Relaxed structures: Fm-3m LiCl(100) on I-42d AgAlTe2(103)

11 cells of LiCl(100) on 2 of AgAlTe2(103), with [01-2] along [3-1-1]; the film is strained by +2.9% and −2.4% in the plane and +0.1% along its normal. The learned potential PET-MAD placed the film on the substrate, for up to three pairs of terminations. DFT then relaxed up to 6 Å on each side of the interface, with the rest of the substrate held and the rest of the film rigid, and the same atoms of each slab alone.

The interface (24 Ag, 24 Al, 88 Cl, 88 Li and 48 Te atoms), relaxed in r2SCAN+rVV10:
272
Lattice="3.1689 11.2497 0 -12.6755 0 0 0 0 53.76" pbc="T T F"
Te -5.31 9.081 6.635
Te 1.028 9.081 6.635
Te -11.176 4.655 7.177
Te -4.838 4.655 7.177
Ag -3.455 10.661 7.614
Ag 2.883 10.661 7.614
Ag -10.143 7.132 7.922
Ag -3.805 7.132 7.922
Al -9.99 3.055 8.647
Al -3.652 3.055 8.647
Te -10.844 0.604 8.698
Te -4.506 0.604 8.698
Al -6.265 9.588 8.949
Al 0.073 9.588 8.949
Te -7.889 7.552 9.5
Te -1.551 7.552 9.5
Ag -5.988 5.369 9.6
Ag 0.35 5.369 9.6
Te -8.001 3.336 10.279
Te -1.663 3.336 10.279
Ag -6.424 1.049 10.711
Ag -0.086 1.049 10.711
Te -4.762 10.008 11.08
Te 1.576 10.008 11.08
Al -9.456 8.01 11.543
Al -3.119 8.01 11.543
Te -10.962 5.897 11.979
Te -4.625 5.897 11.979
Al -9.507 3.754 12.402
Al -3.169 3.754 12.402
Te -11.091 1.72 12.895
Te -4.753 1.72 12.895
Ag -6.338 10.718 13.25
Ag 0 10.718 13.25
Te -8.051 8.575 13.673
Te -1.713 8.575 13.673
Ag -6.338 6.432 14.097
Ag 0 6.432 14.097
Te -7.922 4.181 14.452
Te -1.584 4.181 14.452
Al -6.338 2.146 14.944
Al 0 2.146 14.944
Te -7.794 0.003 15.368
Te -1.456 0.003 15.368
Al -9.507 9.11 15.791
Al -3.169 9.11 15.791
Te -4.753 7.076 16.283
Te 1.584 7.076 16.283
Ag -9.507 4.824 16.638
Ag -3.169 4.824 16.638
Te -11.22 2.681 17.062
Te -4.882 2.681 17.062
Ag -9.507 0.538 17.485
Ag -3.169 0.538 17.485
Te -7.922 9.536 17.84
Te -1.584 9.536 17.84
Al -6.338 7.502 18.333
Al 0 7.502 18.333
Te -7.794 5.359 18.756
Te -1.456 5.359 18.756
Al -6.338 3.216 19.18
Al 0 3.216 19.18
Te -7.922 1.182 19.672
Te -1.584 1.182 19.672
Ag -9.507 10.18 20.027
Ag -3.169 10.18 20.027
Te -4.882 8.037 20.451
Te 1.456 8.037 20.451
Ag -9.507 5.894 20.874
Ag -3.169 5.894 20.874
Te -11.062 3.621 21.223
Te -4.76 3.646 21.25
Al -3.152 1.617 21.702
Al -9.459 1.598 21.762
Te -1.495 10.759 22.139
Te -7.824 10.741 22.152
Al -6.339 8.645 22.576
Al 0.007 8.682 22.569
Te -7.791 6.45 23.015
Te -1.488 6.507 22.998
Ag 0.199 4.331 23.509
Ag -6.161 4.213 23.628
Te -1.608 2.19 23.733
Te -7.989 2.118 23.862
Al -9.923 6.723 24.423
Al -3.584 6.737 24.438
Ag -3.204 11.123 24.401
Ag 3.114 11.144 24.358
Te 1.453 8.921 24.737
Te -4.901 8.911 24.768
Al -3.628 2.423 25.323
Te -10.972 4.824 25.76
Te -4.57 4.808 25.849
Al -9.693 2.469 25.853
Te -4.504 0.389 26.372
Te -11.119 0.518 26.462
Cl -8.43 2.79 27.665
Li -11.923 1.302 29.05
Li -3.941 0.323 29.25
Li -6.518 2.33 29.21
Cl -2.234 5.942 29.234
Cl -10.107 7.03 29.232
Cl -5.11 7.966 29.242
Cl -1.519 0.818 29.291
Cl -4.258 2.991 29.329
Cl 0.68 3.821 29.251
Li -9.551 4.67 29.254
Cl -0.336 9.031 29.267
Cl -3.377 11.1 29.349
Cl -7.111 5.153 29.374
Li -4.698 5.471 29.437
Li 0.151 6.511 29.397
Li -2.722 8.536 29.447
Li 2.119 9.564 29.429
Cl -8.074 9.923 29.448
Li -5.661 10.246 29.391
Li -1.805 3.436 29.451
Li -7.617 7.514 29.491
Cl -3.927 0.356 31.831
Li -1.45 0.851 31.788
Cl -11.608 1.364 31.772
Cl -6.832 2.399 31.755
Li -4.311 2.895 31.814
Li 0.623 3.878 31.756
Cl -9.626 4.396 31.783
Li -7.176 4.97 31.808
Li -2.269 5.961 31.811
Cl 0.165 6.462 31.844
Li -10.085 7.005 31.812
Li -5.171 7.98 31.846
Li -0.306 9.063 31.801
Li -3.198 11.104 31.805
Cl -1.834 3.403 31.869
Cl -4.708 5.466 31.893
Cl -7.629 7.498 31.923
Cl -2.738 8.517 31.87
Cl 2.128 9.544 31.881
Li -8.084 10.063 31.863
Cl -5.637 10.59 31.865
Li -9.228 1.881 32.041
Li -3.885 0.342 34.391
Cl -1.436 0.853 34.391
Li -11.663 1.364 34.391
Cl -9.214 1.876 34.391
Li -6.766 2.387 34.391
Cl -4.317 2.898 34.391
Li -1.868 3.41 34.391
Cl 0.58 3.921 34.391
Li -9.647 4.432 34.391
Cl -7.198 4.944 34.391
Li -4.749 5.455 34.391
Cl -2.3 5.966 34.391
Li 0.148 6.478 34.391
Cl -10.079 6.989 34.391
Li -7.63 7.5 34.391
Cl -5.181 8.012 34.391
Li -2.733 8.523 34.391
Cl -0.284 9.034 34.391
Li 2.165 9.546 34.391
Cl -8.062 10.057 34.391
Li -5.613 10.569 34.391
Cl -3.165 11.08 34.391
Cl -3.885 0.342 36.935
Li -1.436 0.853 36.935
Cl -11.663 1.364 36.935
Li -9.214 1.876 36.935
Cl -6.766 2.387 36.935
Li -4.317 2.898 36.935
Cl -1.868 3.41 36.935
Li 0.58 3.921 36.935
Cl -9.647 4.432 36.935
Li -7.198 4.944 36.935
Cl -4.749 5.455 36.935
Li -2.3 5.966 36.935
Cl 0.148 6.478 36.935
Li -10.079 6.989 36.935
Cl -7.63 7.5 36.935
Li -5.181 8.012 36.935
Cl -2.733 8.523 36.935
Li -0.284 9.034 36.935
Cl 2.165 9.546 36.935
Li -8.062 10.057 36.935
Cl -5.613 10.569 36.935
Li -3.165 11.08 36.935
Li -3.885 0.342 39.478
Cl -1.436 0.853 39.478
Li -11.663 1.364 39.478
Cl -9.214 1.876 39.478
Li -6.766 2.387 39.478
Cl -4.317 2.898 39.478
Li -1.868 3.41 39.478
Cl 0.58 3.921 39.478
Li -9.647 4.432 39.478
Cl -7.198 4.944 39.478
Li -4.749 5.455 39.478
Cl -2.3 5.966 39.478
Li 0.148 6.478 39.478
Cl -10.079 6.989 39.478
Li -7.63 7.5 39.478
Cl -5.181 8.012 39.478
Li -2.733 8.523 39.478
Cl -0.284 9.034 39.478
Li 2.165 9.546 39.478
Cl -8.062 10.057 39.478
Li -5.613 10.569 39.478
Cl -3.165 11.08 39.478
Cl -3.885 0.342 42.022
Li -1.436 0.853 42.022
Cl -11.663 1.364 42.022
Li -9.214 1.876 42.022
Cl -6.766 2.387 42.022
Li -4.317 2.898 42.022
Cl -1.868 3.41 42.022
Li 0.58 3.921 42.022
Cl -9.647 4.432 42.022
Li -7.198 4.944 42.022
Cl -4.749 5.455 42.022
Li -2.3 5.966 42.022
Cl 0.148 6.478 42.022
Li -10.079 6.989 42.022
Cl -7.63 7.5 42.022
Li -5.181 8.012 42.022
Cl -2.733 8.523 42.022
Li -0.284 9.034 42.022
Cl 2.165 9.546 42.022
Li -8.062 10.057 42.022
Cl -5.613 10.569 42.022
Li -3.165 11.08 42.022
Cl -1.437 0.852 44.538
Cl -9.215 1.875 44.538
Cl -4.318 2.897 44.538
Cl 0.58 3.92 44.538
Cl -7.198 4.943 44.538
Cl -2.301 5.965 44.538
Cl -10.079 6.988 44.538
Cl -5.182 8.011 44.538
Cl -0.284 9.033 44.538
Cl -8.063 10.056 44.538
Cl -3.165 11.079 44.538
Li -3.879 0.35 44.604
Li -11.657 1.372 44.604
Li -6.759 2.395 44.604
Li -1.862 3.418 44.604
Li -9.64 4.441 44.604
Li -4.743 5.463 44.604
Li 0.155 6.486 44.604
Li -7.624 7.509 44.604
Li -2.726 8.531 44.604
Li 2.171 9.554 44.604
Li -5.607 10.577 44.604
Li -1.435 0.859 46.966
Li -9.213 1.881 46.966
Li -4.316 2.904 46.966
Li 0.582 3.927 46.966
Li -7.197 4.949 46.966
Li -2.299 5.972 46.966
Li -10.077 6.995 46.966
Li -5.18 8.018 46.966
Li -0.283 9.04 46.966
Li -8.061 10.063 46.966
Li -3.163 11.086 46.966
Cl -3.883 0.342 47.143
Cl -11.662 1.365 47.143
Cl -6.764 2.387 47.143
Cl -1.867 3.41 47.143
Cl -9.645 4.433 47.143
Cl -4.748 5.455 47.143
Cl 0.15 6.478 47.143
Cl -7.628 7.501 47.143
Cl -2.731 8.524 47.143
Cl 2.166 9.546 47.143
Cl -5.612 10.569 47.143

The strained slab of Fm-3m LiCl(100) alone (88 Cl and 88 Li atoms), relaxed in r2SCAN+rVV10:
176
Lattice="3.1689 11.2497 0 -12.6755 0 0 0 0 32" pbc="T T F"
Cl -1.439 0.861 7.063
Cl -9.218 1.877 7.063
Cl -4.319 2.911 7.062
Cl 0.578 3.926 7.064
Cl -7.201 4.954 7.069
Cl -2.299 5.973 7.067
Cl -10.082 6.994 7.066
Cl -5.178 8.021 7.062
Cl -0.286 9.043 7.065
Cl -8.068 10.062 7.065
Cl -3.158 11.091 7.065
Li -3.882 0.355 7.249
Li -11.669 1.381 7.25
Li -6.774 2.398 7.249
Li -1.867 3.429 7.249
Li -9.653 4.441 7.25
Li -7.625 7.512 7.248
Li -2.732 8.541 7.25
Li -5.618 10.568 7.249
Li -4.745 5.441 7.252
Li 0.145 6.495 7.25
Li 2.163 9.553 7.25
Li -1.438 0.865 9.595
Li -9.217 1.879 9.593
Li -4.318 2.904 9.594
Li 0.581 3.931 9.591
Li -7.2 4.957 9.592
Li -2.299 5.979 9.599
Li -10.079 6.999 9.591
Li -5.182 8.018 9.594
Li -0.285 9.045 9.598
Li -8.064 10.068 9.59
Li -3.165 11.091 9.587
Cl -3.884 0.35 9.668
Cl -11.665 1.372 9.668
Cl -6.766 2.394 9.667
Cl -1.869 3.416 9.669
Cl -9.648 4.439 9.668
Cl -4.748 5.463 9.669
Cl 0.146 6.485 9.669
Cl -7.631 7.507 9.668
Cl -2.732 8.533 9.668
Cl 2.162 9.552 9.669
Cl -5.614 10.576 9.668
Li -3.886 0.349 12.186
Cl -1.437 0.86 12.186
Li -11.664 1.372 12.186
Cl -9.216 1.883 12.186
Li -6.767 2.394 12.186
Cl -4.318 2.906 12.186
Li -1.869 3.417 12.186
Cl 0.579 3.928 12.186
Li -9.648 4.44 12.186
Cl -7.199 4.951 12.186
Li -4.75 5.462 12.186
Cl -2.302 5.974 12.186
Li 0.147 6.485 12.186
Cl -10.08 6.996 12.186
Li -7.631 7.508 12.186
Cl -5.182 8.019 12.186
Li -2.734 8.53 12.186
Cl -0.285 9.042 12.186
Li 2.164 9.553 12.186
Cl -8.063 10.065 12.186
Li -5.615 10.576 12.186
Cl -3.166 11.087 12.186
Cl -3.886 0.349 14.729
Li -1.437 0.86 14.729
Cl -11.664 1.372 14.729
Li -9.216 1.883 14.729
Cl -6.767 2.394 14.729
Li -4.318 2.906 14.729
Cl -1.869 3.417 14.729
Li 0.579 3.928 14.729
Cl -9.648 4.44 14.729
Li -7.199 4.951 14.729
Cl -4.75 5.462 14.729
Li -2.302 5.974 14.729
Cl 0.147 6.485 14.729
Li -10.08 6.996 14.729
Cl -7.631 7.508 14.729
Li -5.182 8.019 14.729
Cl -2.734 8.53 14.729
Li -0.285 9.042 14.729
Cl 2.164 9.553 14.729
Li -8.063 10.065 14.729
Cl -5.615 10.576 14.729
Li -3.166 11.087 14.729
Li -3.886 0.349 17.273
Cl -1.437 0.86 17.273
Li -11.664 1.372 17.273
Cl -9.216 1.883 17.273
Li -6.767 2.394 17.273
Cl -4.318 2.906 17.273
Li -1.869 3.417 17.273
Cl 0.579 3.928 17.273
Li -9.648 4.44 17.273
Cl -7.199 4.951 17.273
Li -4.75 5.462 17.273
Cl -2.302 5.974 17.273
Li 0.147 6.485 17.273
Cl -10.08 6.996 17.273
Li -7.631 7.508 17.273
Cl -5.182 8.019 17.273
Li -2.734 8.53 17.273
Cl -0.285 9.042 17.273
Li 2.164 9.553 17.273
Cl -8.063 10.065 17.273
Li -5.615 10.576 17.273
Cl -3.166 11.087 17.273
Cl -3.886 0.349 19.817
Li -1.437 0.86 19.817
Cl -11.664 1.372 19.817
Li -9.216 1.883 19.817
Cl -6.767 2.394 19.817
Li -4.318 2.906 19.817
Cl -1.869 3.417 19.817
Li 0.579 3.928 19.817
Cl -9.648 4.44 19.817
Li -7.199 4.951 19.817
Cl -4.75 5.462 19.817
Li -2.302 5.974 19.817
Cl 0.147 6.485 19.817
Li -10.08 6.996 19.817
Cl -7.631 7.508 19.817
Li -5.182 8.019 19.817
Cl -2.734 8.53 19.817
Li -0.285 9.042 19.817
Cl 2.164 9.553 19.817
Li -8.063 10.065 19.817
Cl -5.615 10.576 19.817
Li -3.166 11.087 19.817
Cl -1.438 0.859 22.333
Cl -9.216 1.882 22.333
Cl -4.319 2.904 22.333
Cl 0.579 3.927 22.333
Cl -7.199 4.95 22.333
Cl -2.302 5.973 22.333
Cl -10.08 6.995 22.333
Cl -5.183 8.018 22.333
Cl -0.285 9.041 22.333
Cl -8.064 10.063 22.333
Cl -3.166 11.086 22.333
Li -3.88 0.357 22.399
Li -11.658 1.38 22.399
Li -6.761 2.402 22.399
Li -1.863 3.425 22.399
Li -9.641 4.448 22.399
Li -4.744 5.471 22.399
Li 0.154 6.493 22.399
Li -7.625 7.516 22.399
Li -2.727 8.539 22.399
Li 2.17 9.561 22.399
Li -5.608 10.584 22.399
Li -1.436 0.866 24.761
Li -9.214 1.889 24.761
Li -4.317 2.911 24.761
Li 0.581 3.934 24.761
Li -7.198 4.957 24.761
Li -2.3 5.979 24.761
Li -10.078 7.002 24.761
Li -5.181 8.025 24.761
Li -0.284 9.048 24.761
Li -8.062 10.07 24.761
Li -3.164 11.093 24.761
Cl -3.885 0.349 24.938
Cl -11.663 1.372 24.938
Cl -6.765 2.395 24.938
Cl -1.868 3.417 24.938
Cl -9.646 4.44 24.938
Cl -4.749 5.463 24.938
Cl 0.149 6.486 24.938
Cl -7.63 7.508 24.938
Cl -2.732 8.531 24.938
Cl 2.165 9.554 24.938
Cl -5.613 10.576 24.938

The interface (24 Ag, 24 Al, 88 Cl, 88 Li and 48 Te atoms), relaxed in r2SCAN+rVV10:
272
Lattice="3.1689 11.2497 0 -12.6755 0 0 0 0 53.76" pbc="T T F"
Te -8.032 10.504 6.548
Te -1.694 10.504 6.548
Te -7.797 6.382 7.577
Te -1.459 6.382 7.577
Al -6.921 8.826 7.939
Al -0.583 8.826 7.939
Te -7.941 2.262 8.708
Te -1.604 2.262 8.708
Ag -12.418 0.035 8.863
Ag -6.08 0.035 8.863
Al -6.733 4.503 8.962
Al -0.395 4.503 8.962
Te -4.88 9.203 9.514
Te 1.458 9.203 9.514
Ag -9.403 7.072 9.784
Ag -3.066 7.072 9.784
Te -10.951 4.788 10.365
Te -4.613 4.788 10.365
Al -9.485 2.597 10.786
Al -3.147 2.597 10.786
Te -10.995 0.517 11.216
Te -4.657 0.517 11.216
Al -6.312 9.657 11.65
Al 0.025 9.657 11.65
Te -7.926 7.63 12.115
Te -1.588 7.63 12.115
Ag -6.338 5.362 12.492
Ag 0 5.362 12.492
Te -8.051 3.219 12.916
Te -1.713 3.219 12.916
Ag -6.338 1.076 13.339
Ag 0 1.076 13.339
Te -4.753 10.074 13.694
Te 1.584 10.074 13.694
Al -9.507 8.04 14.186
Al -3.169 8.04 14.186
Te -10.962 5.897 14.61
Te -4.625 5.897 14.61
Al -9.507 3.754 15.034
Al -3.169 3.754 15.034
Te -11.091 1.72 15.526
Te -4.753 1.72 15.526
Ag -6.338 10.718 15.881
Ag 0 10.718 15.881
Te -8.051 8.575 16.304
Te -1.713 8.575 16.304
Ag -6.338 6.432 16.728
Ag 0 6.432 16.728
Te -7.922 4.181 17.083
Te -1.584 4.181 17.083
Al -6.338 2.146 17.575
Al 0 2.146 17.575
Te -7.794 0.003 17.999
Te -1.456 0.003 17.999
Al -9.507 9.11 18.422
Al -3.169 9.11 18.422
Te -4.753 7.076 18.915
Te 1.584 7.076 18.915
Ag -9.507 4.824 19.269
Ag -3.169 4.824 19.269
Te -11.22 2.681 19.693
Te -4.882 2.681 19.693
Ag -9.507 0.538 20.117
Ag -3.169 0.538 20.117
Te -7.922 9.536 20.471
Te -1.584 9.536 20.471
Al -6.338 7.502 20.964
Al 0 7.502 20.964
Te -7.794 5.359 21.387
Te -1.456 5.359 21.387
Al -6.312 3.224 21.82
Al 0.042 3.229 21.831
Te -7.901 1.166 22.277
Te -1.551 1.174 22.274
Ag -9.463 10.178 22.743
Ag -3.127 10.185 22.731
Te -4.873 7.989 23.108
Te 1.484 7.964 23.104
Ag -9.141 5.88 23.749
Ag -2.837 5.916 23.731
Te -11.002 3.708 23.83
Te -4.701 3.738 23.811
Al -3.104 1.689 24.333
Al -9.424 1.639 24.369
Al -6.869 8.323 24.712
Al -0.512 8.385 24.688
Te -7.783 10.736 24.912
Te -1.431 10.783 24.872
Ag -6.921 4.321 25.35
Ag -0.54 4.41 25.306
Te -1.728 6.743 26.113
Te -8.069 6.684 26.153
Ag -0.269 0.362 26.49
Te -8.236 2.233 26.539
Te -1.972 2.397 26.485
Ag -6.506 0.191 26.722
Cl -2.938 9.862 28.977
Cl 2.038 10.716 29.175
Cl -11.83 2.555 29.334
Li -9.383 3.058 29.35
Cl -4.899 6.704 29.325
Li -2.442 7.146 29.349
Cl -4.119 1.537 29.425
Li -1.65 2.106 29.413
Cl -2.03 4.663 29.441
Cl -9.834 5.636 29.364
Cl -0.009 7.742 29.368
Cl -7.788 8.738 29.395
Li -0.47 10.278 29.43
Cl -8.973 0.463 29.548
Cl -6.891 3.665 29.485
Li -4.469 4.132 29.517
Li 0.418 5.129 29.493
Li -7.354 6.187 29.451
Li -10.227 8.157 29.483
Li -5.358 9.225 29.521
Li -11.37 0.019 29.566
Li -6.553 1.167 29.596
Li -4.054 1.57 31.885
Cl -1.604 2.042 31.92
Li -11.829 2.588 31.85
Cl -9.388 3.096 31.949
Li -6.947 3.657 31.927
Li -2.031 4.647 31.898
Li -9.809 5.622 31.868
Li -4.905 6.68 31.856
Cl -2.466 7.248 31.907
Li -0.019 7.701 31.854
Cl -10.254 8.226 31.944
Li -7.798 8.713 31.887
Cl -0.463 10.254 31.902
Li 1.989 10.76 31.93
Cl -11.434 0.013 31.982
Li -8.967 0.55 31.95
Cl -6.499 1.021 31.995
Cl -4.469 4.137 31.978
Cl 0.411 5.144 31.955
Cl -7.365 6.188 31.954
Cl -5.318 9.218 31.962
Li -2.9 9.751 32.005
Li -11.4 0.031 34.481
Cl -8.951 0.542 34.481
Li -6.502 1.054 34.481
Cl -4.054 1.565 34.481
Li -1.605 2.076 34.481
Cl -11.832 2.588 34.481
Li -9.383 3.099 34.481
Cl -6.934 3.61 34.481
Li -4.486 4.122 34.481
Cl -2.037 4.633 34.481
Li 0.412 5.144 34.481
Cl -9.815 5.656 34.481
Li -7.367 6.167 34.481
Cl -4.918 6.679 34.481
Li -2.469 7.19 34.481
Cl -0.021 7.701 34.481
Li -10.248 8.213 34.481
Cl -7.799 8.724 34.481
Li -5.35 9.235 34.481
Cl -2.901 9.747 34.481
Li -0.453 10.258 34.481
Cl 1.996 10.769 34.481
Cl -11.4 0.031 37.025
Li -8.951 0.542 37.025
Cl -6.502 1.054 37.025
Li -4.054 1.565 37.025
Cl -1.605 2.076 37.025
Li -11.832 2.588 37.025
Cl -9.383 3.099 37.025
Li -6.934 3.61 37.025
Cl -4.486 4.122 37.025
Li -2.037 4.633 37.025
Cl 0.412 5.144 37.025
Li -9.815 5.656 37.025
Cl -7.367 6.167 37.025
Li -4.918 6.679 37.025
Cl -2.469 7.19 37.025
Li -0.021 7.701 37.025
Cl -10.248 8.213 37.025
Li -7.799 8.724 37.025
Cl -5.35 9.235 37.025
Li -2.901 9.747 37.025
Cl -0.453 10.258 37.025
Li 1.996 10.769 37.025
Li -11.4 0.031 39.569
Cl -8.951 0.542 39.569
Li -6.502 1.054 39.569
Cl -4.054 1.565 39.569
Li -1.605 2.076 39.569
Cl -11.832 2.588 39.569
Li -9.383 3.099 39.569
Cl -6.934 3.61 39.569
Li -4.486 4.122 39.569
Cl -2.037 4.633 39.569
Li 0.412 5.144 39.569
Cl -9.815 5.656 39.569
Li -7.367 6.167 39.569
Cl -4.918 6.679 39.569
Li -2.469 7.19 39.569
Cl -0.021 7.701 39.569
Li -10.248 8.213 39.569
Cl -7.799 8.724 39.569
Li -5.35 9.235 39.569
Cl -2.901 9.747 39.569
Li -0.453 10.258 39.569
Cl 1.996 10.769 39.569
Cl -11.4 0.031 42.113
Li -8.951 0.542 42.113
Cl -6.502 1.054 42.113
Li -4.054 1.565 42.113
Cl -1.605 2.076 42.113
Li -11.832 2.588 42.113
Cl -9.383 3.099 42.113
Li -6.934 3.61 42.113
Cl -4.486 4.122 42.113
Li -2.037 4.633 42.113
Cl 0.412 5.144 42.113
Li -9.815 5.656 42.113
Cl -7.367 6.167 42.113
Li -4.918 6.679 42.113
Cl -2.469 7.19 42.113
Li -0.021 7.701 42.113
Cl -10.248 8.213 42.113
Li -7.799 8.724 42.113
Cl -5.35 9.235 42.113
Li -2.901 9.747 42.113
Cl -0.453 10.258 42.113
Li 1.996 10.769 42.113
Cl -8.952 0.541 44.629
Cl -4.054 1.564 44.629
Cl -11.832 2.587 44.629
Cl -6.935 3.609 44.629
Cl -2.038 4.632 44.629
Cl -9.816 5.655 44.629
Cl -4.918 6.678 44.629
Cl -0.021 7.7 44.629
Cl -7.799 8.723 44.629
Cl -2.902 9.746 44.629
Cl 1.996 10.768 44.629
Li -11.393 0.039 44.694
Li -6.496 1.062 44.694
Li -1.599 2.085 44.694
Li -9.377 3.107 44.694
Li -4.479 4.13 44.694
Li 0.418 5.153 44.694
Li -7.36 6.175 44.694
Li -2.463 7.198 44.694
Li -10.241 8.221 44.694
Li -5.344 9.243 44.694
Li -0.446 10.266 44.694
Li -8.95 0.548 47.056
Li -4.052 1.571 47.056
Li -11.831 2.594 47.056
Li -6.933 3.616 47.056
Li -2.036 4.639 47.056
Li -9.814 5.662 47.056
Li -4.917 6.684 47.056
Li -0.019 7.707 47.056
Li -7.797 8.73 47.056
Li -2.9 9.752 47.056
Li 1.997 10.775 47.056
Cl -11.398 0.032 47.234
Cl -6.501 1.054 47.234
Cl -1.604 2.077 47.234
Cl -9.382 3.1 47.234
Cl -4.484 4.122 47.234
Cl 0.413 5.145 47.234
Cl -7.365 6.168 47.234
Cl -2.468 7.19 47.234
Cl -10.246 8.213 47.234
Cl -5.349 9.236 47.234
Cl -0.451 10.258 47.234
